Relaxed structures: In0.375Ga0.625As0.875Sb0.125/In0.25Al0.75As0.5Sb0.5 on In0.25Al0.75As0.5Sb0.5(001)

Each layer is strained to the substrate's lattice, and an alloy is one quasirandom cell.

Bulk In0.375Ga0.625As0.875Sb0.125, strained in its (001) plane (14 As, 10 Ga, 6 In and 2 Sb atoms), relaxed in r2SCAN+rVV10:
32
Lattice="8.5037 0 0 0 8.5037 0 0 0 11.4668" pbc="T T T"
Ga 4.272 4.29 0.8
In 8.489 4.293 0.793
In 4.265 8.46 0.796
In 8.489 8.454 0.792
As 2.233 4.27 2.232
As 6.274 4.272 2.235
As 2.126 8.494 2.341
As 6.378 8.492 2.34
Ga 2.163 2.162 3.632
Ga 6.347 2.16 3.587
Ga 2.164 6.349 3.623
Ga 6.348 6.351 3.586
As 8.473 2.233 4.906
As 8.478 6.279 4.86
As 4.292 2.126 5.011
As 4.288 6.379 4.966
Ga 4.344 4.284 6.324
Ga 8.405 4.287 6.303
Ga 4.344 8.47 6.339
In 8.415 8.48 6.325
Sb 2.118 4.324 7.742
As 6.377 4.34 7.744
Sb 2.226 8.425 7.865
As 6.275 8.411 7.859
Ga 6.342 6.338 9.249
In 6.337 2.161 9.264
In 2.158 2.167 9.446
Ga 2.155 6.33 9.405
As 8.473 6.37 10.629
As 4.278 6.265 10.741
As 8.455 2.122 10.811
As 4.296 2.234 10.924

Bulk In0.25Al0.75As0.5Sb0.5, strained in its (001) plane (12 Al, 8 As, 4 In and 8 Sb atoms), relaxed in r2SCAN+rVV10:
32
Lattice="8.5037 0 0 0 8.5037 0 0 0 11.9824" pbc="T T T"
Al 4.247 4.285 0.546
Al 0.018 4.446 0.646
Al 4.332 8.454 0.647
In 8.419 8.35 0.784
Sb 6.347 4.38 2.137
Sb 2.167 4.309 2.21
As 6.225 8.357 2.201
Sb 2.249 8.474 2.3
In 6.357 2.031 3.651
Al 2.135 2.157 3.785
Al 6.236 6.474 3.758
Al 2.268 6.369 3.88
Sb 8.467 6.408 5.232
As 4.295 6.409 5.292
Sb 0.031 2.088 5.389
Sb 4.211 2.113 5.409
Al 4.361 4.411 6.734
Al 8.375 4.305 6.829
Al 4.253 8.353 6.836
Al 0.007 8.432 6.934
Sb 2.156 4.368 8.206
As 6.328 4.391 8.216
As 2.162 8.34 8.225
As 6.349 8.368 8.217
In 6.278 2.126 9.613
In 2.249 2.016 9.699
Al 6.353 6.38 9.714
Al 2.149 6.459 9.809
As 8.485 6.342 11.059
As 4.271 6.407 11.155
As 4.296 2.086 11.334
Sb 8.487 2.186 11.272

A superlattice of the two layers (18 Al, 32 As, 15 Ga, 15 In and 16 Sb atoms), relaxed in r2SCAN:
96
Lattice="8.5037 0 0 0 8.5037 0 0 0 35.1753" pbc="T T T"
Ga 4.25 4.337 0.809
In 4.223 8.44 0.827
In -0.001 4.278 0.86
In 0.031 8.485 0.901
As 2.243 4.285 2.294
As 6.258 4.269 2.252
As 6.359 0.012 2.356
As 2.147 8.502 2.448
Ga 6.326 2.168 3.627
Ga 6.344 6.361 3.604
Ga 2.18 2.18 3.7
Ga 2.165 6.35 3.7
As 8.465 2.243 4.936
As 8.465 6.285 4.9
As 4.299 6.38 5.015
As 4.297 2.136 5.077
Ga 8.396 4.292 6.339
Ga 4.35 4.292 6.38
Ga 4.348 8.471 6.387
In 8.412 8.49 6.361
Sb 2.112 4.326 7.782
As 6.38 4.342 7.788
Sb 2.223 8.428 7.905
As 6.278 8.414 7.9
In 6.339 2.162 9.3
Ga 6.344 6.339 9.284
Ga 2.152 6.331 9.442
In 2.155 2.169 9.492
As 8.467 6.366 10.658
As 4.283 6.261 10.773
As 8.448 2.122 10.852
As 4.303 2.235 10.959
Ga 4.279 4.29 12.304
In 8.482 4.297 12.293
In 8.472 8.443 12.284
In 4.283 8.457 12.287
As 2.229 4.268 13.714
As 6.277 4.277 13.753
As 2.125 8.486 13.787
As 6.379 8.479 13.858
Ga 2.152 2.136 15.079
Ga 6.356 2.156 15.096
Ga 6.341 6.345 15.13
Ga 2.164 6.363 15.08
As 0.002 2.208 16.397
As 0.018 6.273 16.362
As 4.257 2.106 16.471
As 4.234 6.38 16.487
Al 4.234 4.239 17.773
Al 0.025 4.264 17.778
Al 4.304 8.494 17.829
In 8.46 8.464 17.84
Sb 6.372 4.331 19.29
As 6.266 8.393 19.292
Sb 2.14 4.255 19.386
Sb 2.225 0.006 19.458
In 6.362 2.009 20.82
Al 6.265 6.484 20.839
Al 2.136 2.148 20.982
Al 2.244 6.366 20.986
As 4.302 6.409 22.369
Sb 8.463 6.411 22.357
Sb 0.027 2.086 22.555
Sb 4.221 2.106 22.57
Al 4.365 4.426 23.848
Al 4.257 8.333 23.949
Al 8.375 4.315 23.96
Al 0.008 8.423 24.065
Sb 2.16 4.372 25.328
As 6.328 4.397 25.335
As 2.167 8.336 25.337
As 6.349 8.362 25.327
In 6.281 2.123 26.717
In 2.251 2.009 26.815
Al 6.356 6.387 26.82
Al 2.15 6.468 26.922
As 4.279 6.416 28.245
As 8.483 6.361 28.163
As 4.304 2.082 28.439
Sb 8.483 2.168 28.392
Al 4.253 4.297 29.598
Al 0.012 4.454 29.704
Al 4.349 8.445 29.731
In 8.402 8.337 29.913
Sb 2.17 4.34 31.236
Sb 6.342 4.407 31.19
As 6.199 8.342 31.343
Sb 2.275 8.453 31.375
In 6.337 2.076 32.709
Al 2.155 2.182 32.768
Al 6.196 6.43 32.895
Al 2.292 6.35 32.966
Sb 0.069 2.112 34.329
Sb 8.483 6.401 34.266
Sb 4.174 2.23 34.433
As 4.26 6.294 34.453
